Relaxed structures: P63/mmc Lu(10-10) on P-4m2 Ga2AsP(100) [zincblende (110)]

8 cells of Lu(10-10) on 7 of Ga2AsP(100), with [1-21-1] along [012]; the film is strained by +0.5% and −0.9% in the plane and +0.1% along its normal. The learned potential PET-MAD placed the film on the substrate, for up to three pairs of terminations. DFT then relaxed up to 6 Å on each side of the interface, with the rest of the substrate held and the rest of the film rigid, and the same atoms of each slab alone.

The interface (As42Ga84Lu64P42), relaxed in r2SCAN+rVV10:
232
Lattice="3.9122 11.1223 0 -11.7367 5.5611 0 0 0 48" pbc="T T F"
As 0 0.17 7.401
As -7.824 5.731 7.401
As -3.912 5.731 7.401
As 0 5.731 7.401
As -7.824 11.292 7.401
As -3.912 11.292 7.401
As 0 11.292 7.401
Ga -5.869 4.547 8.136
Ga -1.957 4.547 8.136
Ga -9.781 10.108 8.136
Ga -5.869 10.108 8.136
Ga -1.956 10.108 8.136
Ga 1.956 10.108 8.136
Ga -5.869 15.67 8.136
Ga 0.007 1.435 9.523
Ga -7.818 6.996 9.523
Ga -3.906 6.996 9.523
Ga 0.007 6.996 9.523
Ga -7.818 12.557 9.523
Ga -3.906 12.557 9.523
Ga 0.007 12.557 9.523
P -5.863 2.784 9.67
P -1.951 2.784 9.67
P -9.775 8.345 9.67
P -5.863 8.345 9.67
P -1.951 8.345 9.67
P 1.962 8.345 9.67
P -5.863 13.906 9.67
As 0.004 0.038 11.562
Ga -5.864 4.15 11.62
Ga -1.952 4.15 11.62
As -7.821 5.599 11.562
As -3.908 5.599 11.562
As 0.004 5.599 11.562
Ga -9.776 9.711 11.62
Ga -5.864 9.711 11.62
Ga -1.952 9.711 11.62
Ga 1.96 9.711 11.62
As -7.821 11.16 11.562
As -3.908 11.16 11.562
As 0.004 11.16 11.562
Ga -5.864 15.273 11.62
Ga 0 1.439 13.548
P -5.868 2.781 13.548
P -1.956 2.781 13.548
Ga -7.824 7 13.548
Ga -3.912 7 13.548
Ga 0 7 13.548
P -9.781 8.342 13.548
P -5.868 8.342 13.548
P -1.956 8.342 13.548
P 1.956 8.342 13.548
Ga -7.824 12.561 13.548
Ga -3.912 12.561 13.548
Ga 0 12.561 13.548
P -5.868 13.903 13.548
As 0 0 15.504
Ga -5.868 4.122 15.504
Ga -1.956 4.122 15.504
As -7.824 5.561 15.504
As -3.912 5.561 15.504
As 0 5.561 15.504
Ga -9.781 9.683 15.504
Ga -5.868 9.683 15.504
Ga -1.956 9.683 15.504
Ga 1.956 9.683 15.504
As -7.824 11.122 15.504
As -3.912 11.122 15.504
As 0 11.122 15.504
Ga -5.868 15.244 15.504
Ga 0 1.439 17.46
P -5.868 2.781 17.46
P -1.956 2.781 17.46
Ga -7.824 7 17.46
Ga -3.912 7 17.46
Ga 0 7 17.46
P -9.781 8.342 17.46
P -5.868 8.342 17.46
P -1.956 8.342 17.46
P 1.956 8.342 17.46
Ga -7.824 12.561 17.46
Ga -3.912 12.561 17.46
Ga 0 12.561 17.46
P -5.868 13.903 17.46
As 0 0 19.416
Ga -5.868 4.122 19.416
Ga -1.956 4.122 19.416
As -7.824 5.561 19.416
As -3.912 5.561 19.416
As 0 5.561 19.416
Ga -9.781 9.683 19.416
Ga -5.868 9.683 19.416
Ga -1.956 9.683 19.416
Ga 1.956 9.683 19.416
As -7.824 11.122 19.416
As -3.912 11.122 19.416
As 0 11.122 19.416
Ga -5.868 15.244 19.416
Ga 0 1.439 21.372
P -5.868 2.781 21.372
P -1.956 2.781 21.372
Ga -7.824 7 21.372
Ga -3.912 7 21.372
Ga 0 7 21.372
P -9.781 8.342 21.372
P -5.868 8.342 21.372
P -1.956 8.342 21.372
P 1.956 8.342 21.372
Ga -7.824 12.561 21.372
Ga -3.912 12.561 21.372
Ga 0 12.561 21.372
P -5.868 13.903 21.372
As 0 0 23.328
Ga -5.868 4.122 23.328
Ga -1.956 4.122 23.328
As -7.824 5.561 23.328
As -3.912 5.561 23.328
As 0 5.561 23.328
Ga -9.781 9.683 23.328
Ga -5.868 9.683 23.328
Ga -1.956 9.683 23.328
Ga 1.956 9.683 23.328
As -7.824 11.122 23.328
As -3.912 11.122 23.328
As 0 11.122 23.328
Ga -5.868 15.244 23.328
P -1.989 2.625 25.14
Ga -3.952 7.082 25.208
P -1.937 8.298 25.232
Ga -7.818 12.649 25.247
Ga -7.843 6.999 25.301
Ga 0.022 7.006 25.261
P -9.808 8.316 25.251
P -5.915 8.38 25.257
P 1.957 8.373 25.33
Ga -3.909 12.592 25.272
P -1.933 13.871 25.281
P -5.847 13.965 25.34
Ga 0.005 1.359 25.384
Ga -0.018 12.398 25.43
Ga -2.097 4.015 26.968
As -0.125 5.441 27.101
As -3.944 5.619 27.073
Ga -9.736 9.74 27.114
As -3.846 11.017 27.121
Ga -5.89 4.188 27.153
Ga -1.898 9.569 27.192
Ga -5.964 9.778 27.152
As -7.871 11.287 27.226
As -7.79 5.69 27.354
Ga 2.068 9.618 27.386
Ga -5.697 15.202 27.411
As -11.673 5.61 27.524
As 0.03 11.019 27.582
Ga -2.796 2.752 28.895
P -5.499 2.849 29.073
Ga -0.83 6.583 29.103
P -9.689 8.636 29.139
Ga -3.999 6.824 29.169
P -6.112 8.777 29.232
Ga -3.11 12.053 29.16
P -4.859 13.748 29.25
Ga -7.831 7.074 29.426
P -2.258 8.493 29.379
Ga -8.556 11.862 29.513
Ga -1.336 0.713 29.579
P 2.732 8.79 29.708
P -1.981 4.655 30.097
Lu -5.762 11.326 30.375
Lu -0.336 11.959 30.441
Lu 0.679 4.856 30.691
Lu 0.29 8.512 30.763
Lu -4.551 4.462 30.925
Lu -10.557 6.963 30.904
Lu -6.567 14.642 30.886
Lu -5.295 7.718 31.449
Lu -8.171 9.252 31.53
Lu -2.769 10.026 31.725
Lu -3.31 13.423 31.682
Lu -1.762 2.707 31.878
Lu -2.195 6.59 31.855
Lu -7.763 5.583 31.992
Lu 2.53 10.492 32.043
Lu -8.735 12.573 32.075
Lu -4.52 2.493 33.781
Lu 0.934 3.272 33.795
Lu -5.507 9.71 33.835
Lu -0.164 10.201 33.787
Lu -5.946 13.004 33.82
Lu -10.388 5.328 33.903
Lu 0.352 6.767 33.908
Lu -4.98 5.92 33.987
Lu -7.853 7.452 34.747
Lu -7.461 3.932 34.845
Lu -2.04 4.64 34.809
Lu -2.642 8.166 34.77
Lu -3.024 11.631 34.824
Lu -1.59 1.164 34.9
Lu 2.837 8.808 34.889
Lu -8.439 10.91 34.885
Lu -4.754 4.306 36.893
Lu 0.626 5.001 36.893
Lu -10.622 7.087 36.893
Lu -5.243 7.782 36.893
Lu 0.137 8.477 36.893
Lu -5.732 11.258 36.893
Lu -0.352 11.953 36.893
Lu -6.221 14.733 36.893
Lu -1.816 2.917 37.898
Lu -7.684 5.698 37.898
Lu -2.305 6.393 37.898
Lu -8.173 9.174 37.898
Lu -2.794 9.869 37.898
Lu 2.586 10.564 37.898
Lu -8.662 12.649 37.898
Lu -3.283 13.345 37.898
Lu -4.504 2.565 39.767
Lu 0.875 3.26 39.767
Lu -10.373 5.346 39.767
Lu -4.993 6.041 39.767
Lu 0.386 6.736 39.767
Lu -5.482 9.516 39.767
Lu -0.103 10.212 39.767
Lu -5.971 12.992 39.767
Lu -1.57 1.178 40.769
Lu -7.438 3.959 40.769
Lu -2.059 4.654 40.769
Lu -7.927 7.435 40.769
Lu -2.548 8.13 40.769
Lu 2.832 8.825 40.769
Lu -8.416 10.91 40.769
Lu -3.037 11.605 40.769

The strained slab of P63/mmc Lu(10-10) alone (Lu64), relaxed in r2SCAN+rVV10:
64
Lattice="3.9122 11.1223 0 -11.7367 5.5611 0 0 0 23.04" pbc="T T F"
Lu -4.8 4.268 6.518
Lu 0.579 4.963 6.518
Lu -10.668 7.048 6.518
Lu -5.289 7.743 6.518
Lu 0.09 8.438 6.518
Lu -5.778 11.219 6.518
Lu -0.399 11.914 6.518
Lu -6.267 14.695 6.518
Lu -1.866 2.877 7.573
Lu -7.734 5.658 7.573
Lu -2.355 6.353 7.573
Lu -8.223 9.133 7.573
Lu -2.844 9.829 7.573
Lu 2.535 10.524 7.573
Lu -8.712 12.609 7.573
Lu -3.333 13.304 7.573
Lu -4.556 2.53 9.425
Lu 0.823 3.225 9.425
Lu -10.424 5.31 9.425
Lu -5.045 6.006 9.425
Lu 0.334 6.701 9.425
Lu -5.534 9.481 9.425
Lu -0.155 10.176 9.425
Lu -6.023 12.957 9.425
Lu -1.622 1.139 10.46
Lu -7.49 3.92 10.46
Lu -2.111 4.615 10.46
Lu -7.979 7.396 10.46
Lu -2.6 8.091 10.46
Lu 2.78 8.786 10.46
Lu -8.468 10.872 10.46
Lu -3.089 11.567 10.46
Lu -4.8 4.267 12.513
Lu 0.579 4.963 12.513
Lu -10.669 7.048 12.513
Lu -5.289 7.743 12.513
Lu 0.09 8.438 12.513
Lu -5.778 11.219 12.513
Lu -0.399 11.914 12.513
Lu -6.268 14.695 12.513
Lu -1.863 2.879 13.518
Lu -7.731 5.659 13.518
Lu -2.352 6.354 13.518
Lu -8.22 9.135 13.518
Lu -2.841 9.83 13.518
Lu 2.539 10.525 13.518
Lu -8.709 12.611 13.518
Lu -3.33 13.306 13.518
Lu -4.551 2.526 15.387
Lu 0.828 3.221 15.387
Lu -10.419 5.307 15.387
Lu -5.04 6.002 15.387
Lu 0.339 6.697 15.387
Lu -5.529 9.478 15.387
Lu -0.15 10.173 15.387
Lu -6.018 12.953 15.387
Lu -1.616 1.139 16.389
Lu -7.485 3.92 16.389
Lu -2.105 4.615 16.389
Lu -7.974 7.396 16.389
Lu -2.594 8.091 16.389
Lu 2.785 8.786 16.389
Lu -8.463 10.872 16.389
Lu -3.083 11.567 16.389

The interface (As42Ga84Lu64P42), relaxed in r2SCAN+rVV10:
232
Lattice="3.9122 11.1223 0 -11.7367 5.5611 0 0 0 48" pbc="T T F"
P -5.868 2.947 7.405
P -1.956 2.947 7.405
P -9.78 8.508 7.405
P -5.868 8.508 7.405
P -1.956 8.508 7.405
P 1.956 8.508 7.405
P -5.868 14.069 7.405
Ga -0.001 1.808 7.946
Ga -7.826 7.369 7.946
Ga -3.914 7.369 7.946
Ga -0.001 7.369 7.946
Ga -7.826 12.93 7.946
Ga -3.914 12.93 7.946
Ga -0.001 12.93 7.946
Ga -5.863 4.116 9.473
Ga -1.951 4.116 9.473
As -7.82 5.553 9.517
As -3.908 5.553 9.517
As 0.005 5.553 9.517
Ga -9.775 9.678 9.473
Ga -5.863 9.678 9.473
Ga -1.951 9.678 9.473
Ga 1.961 9.678 9.473
As -7.82 11.114 9.517
As -3.908 11.114 9.517
As 0.005 11.114 9.517
Ga -5.863 15.239 9.473
As -7.82 16.675 9.517
Ga 0.002 1.444 11.487
P -5.867 2.796 11.474
P -1.955 2.796 11.474
Ga -7.823 7.005 11.487
Ga -3.91 7.005 11.487
Ga 0.002 7.005 11.487
P -9.779 8.357 11.474
P -5.867 8.357 11.474
P -1.955 8.357 11.474
P 1.958 8.357 11.474
Ga -7.823 12.566 11.487
Ga -3.91 12.566 11.487
Ga 0.002 12.566 11.487
P -5.867 13.918 11.474
As 0 0 13.434
Ga -5.868 4.122 13.434
Ga -1.956 4.122 13.434
As -7.824 5.561 13.434
As -3.912 5.561 13.434
As 0 5.561 13.434
Ga -9.781 9.683 13.434
Ga -5.868 9.683 13.434
Ga -1.956 9.683 13.434
Ga 1.956 9.683 13.434
As -7.824 11.122 13.434
As -3.912 11.122 13.434
As 0 11.122 13.434
Ga -5.868 15.244 13.434
Ga 0 1.439 15.391
P -5.868 2.781 15.391
P -1.956 2.781 15.391
Ga -7.824 7 15.391
Ga -3.912 7 15.391
Ga 0 7 15.391
P -9.781 8.342 15.391
P -5.868 8.342 15.391
P -1.956 8.342 15.391
P 1.956 8.342 15.391
Ga -7.824 12.561 15.391
Ga -3.912 12.561 15.391
Ga 0 12.561 15.391
P -5.868 13.903 15.391
As 0 0 17.347
Ga -5.868 4.122 17.347
Ga -1.956 4.122 17.347
As -7.824 5.561 17.347
As -3.912 5.561 17.347
As 0 5.561 17.347
Ga -9.781 9.683 17.347
Ga -5.868 9.683 17.347
Ga -1.956 9.683 17.347
Ga 1.956 9.683 17.347
As -7.824 11.122 17.347
As -3.912 11.122 17.347
As 0 11.122 17.347
Ga -5.868 15.244 17.347
Ga 0 1.439 19.303
P -5.868 2.781 19.303
P -1.956 2.781 19.303
Ga -7.824 7 19.303
Ga -3.912 7 19.303
Ga 0 7 19.303
P -9.781 8.342 19.303
P -5.868 8.342 19.303
P -1.956 8.342 19.303
P 1.956 8.342 19.303
Ga -7.824 12.561 19.303
Ga -3.912 12.561 19.303
Ga 0 12.561 19.303
P -5.868 13.903 19.303
As 0 0 21.259
Ga -5.868 4.122 21.259
Ga -1.956 4.122 21.259
As -7.824 5.561 21.259
As -3.912 5.561 21.259
As 0 5.561 21.259
Ga -9.781 9.683 21.259
Ga -5.868 9.683 21.259
Ga -1.956 9.683 21.259
Ga 1.956 9.683 21.259
As -7.824 11.122 21.259
As -3.912 11.122 21.259
As 0 11.122 21.259
Ga -5.868 15.244 21.259
Ga 0 1.439 23.215
P -5.868 2.781 23.215
P -1.956 2.781 23.215
Ga -7.824 7 23.215
Ga -3.912 7 23.215
Ga 0 7 23.215
P -9.781 8.342 23.215
P -5.868 8.342 23.215
P -1.956 8.342 23.215
P 1.956 8.342 23.215
Ga -7.824 12.561 23.215
Ga -3.912 12.561 23.215
Ga 0 12.561 23.215
P -5.868 13.903 23.215
As -7.859 5.459 25.093
Ga -9.814 9.703 25.143
Ga -5.863 9.689 25.109
Ga 1.987 9.703 25.148
Ga -2.005 9.763 25.119
As -7.819 11.078 25.148
Ga -5.864 4.095 25.173
Ga -1.99 4.117 25.198
As -11.719 5.573 25.215
As -3.938 5.552 25.159
As -0.039 5.575 25.184
As 0.013 11.12 25.179
As -3.951 11.18 25.244
Ga -5.888 15.15 25.27
P -6.037 8.257 26.933
Ga -0.09 7.138 27.049
P 2.039 8.249 27.001
P -9.806 8.326 27.045
P -2.088 8.426 27.032
Ga -0.089 1.536 27.123
P -5.819 2.762 27.139
Ga -7.942 6.813 27.075
Ga -4 7.041 27.062
Ga -7.75 12.5 27.087
P -2.01 2.893 27.243
Ga 0.073 12.496 27.179
Ga -3.893 12.608 27.261
P -5.879 13.931 27.38
Ga -6.224 9.523 28.888
Ga -8.118 5.329 29.048
Ga -9.778 9.581 29.044
As 0.303 10.553 28.985
As -3.995 5.759 29.141
As -0.322 6.021 29.148
Ga 2.454 9.181 29.104
As -0.23 0.242 29.206
Ga -5.954 3.854 29.239
Ga -2.184 9.313 29.221
As -8.04 11.37 29.344
Ga -2.075 4.116 29.391
As -3.166 11.701 29.561
As -7.611 7.574 29.96
Lu -6.276 14.842 30.1
Lu -0.564 12.468 30.602
Lu -10.293 7.212 30.748
Lu 0.175 8.435 30.761
Lu -5.053 7.816 30.88
Lu -5.58 11.346 30.879
Lu 0.648 4.978 31.335
Lu -4.417 4.447 31.469
Lu -2.166 6.618 31.691
Lu 2.538 10.642 31.686
Lu -8.574 12.871 31.763
Lu -3.274 13.576 31.784
Lu -8.057 9.41 31.881
Lu -1.662 2.802 32.038
Lu -7.588 5.732 31.977
Lu -2.704 10.069 31.958
Lu -5.901 13.187 33.724
Lu -10.367 5.41 33.771
Lu 0.461 6.953 33.844
Lu -0.013 10.356 33.822
Lu -4.485 2.53 33.928
Lu -5.429 9.669 33.861
Lu 1.03 3.25 33.961
Lu -4.905 6.263 33.97
Lu -1.983 4.76 34.707
Lu -2.446 8.277 34.813
Lu 2.878 8.949 34.821
Lu -8.344 11.078 34.782
Lu -3.03 11.732 34.814
Lu -1.488 1.254 34.895
Lu -7.356 4.078 34.871
Lu -7.861 7.547 34.861
Lu -4.677 4.414 36.894
Lu 0.702 5.109 36.894
Lu -10.545 7.194 36.894
Lu -5.166 7.889 36.894
Lu 0.213 8.585 36.894
Lu -5.655 11.365 36.894
Lu -0.276 12.06 36.894
Lu -6.144 14.841 36.894
Lu -1.739 3.025 37.899
Lu -7.607 5.806 37.899
Lu -2.228 6.501 37.899
Lu -8.096 9.281 37.899
Lu -2.717 9.976 37.899
Lu 2.662 10.672 37.899
Lu -8.585 12.757 37.899
Lu -3.206 13.452 37.899
Lu -4.428 2.672 39.768
Lu 0.952 3.368 39.768
Lu -10.296 5.453 39.768
Lu -4.917 6.148 39.768
Lu 0.463 6.843 39.768
Lu -5.406 9.624 39.768
Lu -0.026 10.319 39.768
Lu -5.895 13.1 39.768
Lu -1.493 1.286 40.77
Lu -7.361 4.066 40.77
Lu -1.982 4.761 40.77
Lu -7.85 7.542 40.77
Lu -2.471 8.237 40.77
Lu 2.908 8.932 40.77
Lu -8.339 11.018 40.77
Lu -2.96 11.713 40.77
